Tetragonal Cu2SnAs2 from first principles

This crystal was modelled from Cu2SiP2 (I-42d; itself a constructed crystal) by replacing Si by Ge, then replacing P by As, then replacing Ge by Sn.

Method
We optimised the atoms and lattice with plane-wave r2SCAN in VASP, keeping the symmetry. For comparison we relaxed it with PBEsol (VASP) and the machine-learned potential PET-OMAD-S.

Computing times, on virtual CPUs of a shared Intel Xeon server
Method | k-points | One run
r2SCAN (VASP) | 7×7×7 | 3.5 min on 8 CPUs
PBEsol (VASP) | 7×7×7 | 2.4 min on 2 CPUs
HSE06 (VASP) | 6×6×6 | 36 min on 16 CPUs
PET-OMAD-S | n/a | under 1 s on 1 CPU
One run is the wall time to compute the 10-atom cell from scratch, at fixed geometry with those k-points, plus any analysis of its bands, orbitals and charges, which differs between methods. HSE06 (VASP) takes its exact exchange from every second k-point along each axis.

A machine-learned potential finds that this structure, once disturbed, distorts and gains at least 61 meV per atom. Optical values are for the mean permittivity over polarisations, from direct transitions, broadened by 0.1 eV or more, and lack excitons, local fields and phonons. They have a k-mesh of their own (10×10×10), which can leave them a few per cent off. Free electrons have Gaussian fillings of 0.2 eV here, and an assumed damping of 0.1 eV. In tests on known metals, the reflectance of orange or red light was typically 5 points off, but up to 30 in coloured ones such as copper and gold. In tests on known crystals, the index and extinction at 193 nm were typically 0.1 off, and at times 0.6.

Structure
data_Cu2SnAs2
_symmetry_space_group_name_H-M 'I-42d'
_symmetry_Int_Tables_number 122
_cell_length_a 7.023
_cell_length_b 7.023
_cell_length_c 8.332
_cell_angle_alpha 90
_cell_angle_beta 90
_cell_angle_gamma 90
loop_
_atom_site_label
_atom_site_fract_x
_atom_site_fract_y
_atom_site_fract_z
Sn1 0 0 0
As1 0.25 0.2641 0.375
Cu1 0.423 0.25 0.125

Properties
Property | Method and value
Formation energy (eV/atom) | r2SCAN gives 0.097, PBEsol gives 0.157, PET-OMAD-S gives 0.178
Volume per atom (Å³) | r2SCAN gives 20.55, PBEsol gives 20.18, PET-OMAD-S gives 20.27
Reflectance at 589 nm (%) | r2SCAN gives 52.1, PBEsol gives 56.8
Refractive index at 589 nm | r2SCAN gives 4.82, PBEsol gives 4.41
Extinction coefficient at 193 nm | r2SCAN gives 2.48, PBEsol gives 2.36

It has no band gap in r2SCAN, and the states at the Fermi level are mainly As p and Cu d. It has none in HSE06 either.

Stability
At 0 K, PET-OMAD-S finds it unstable, with imaginary vibration at the zone centre (down to 86i cm⁻¹). In r2SCAN it is unstable against its elements.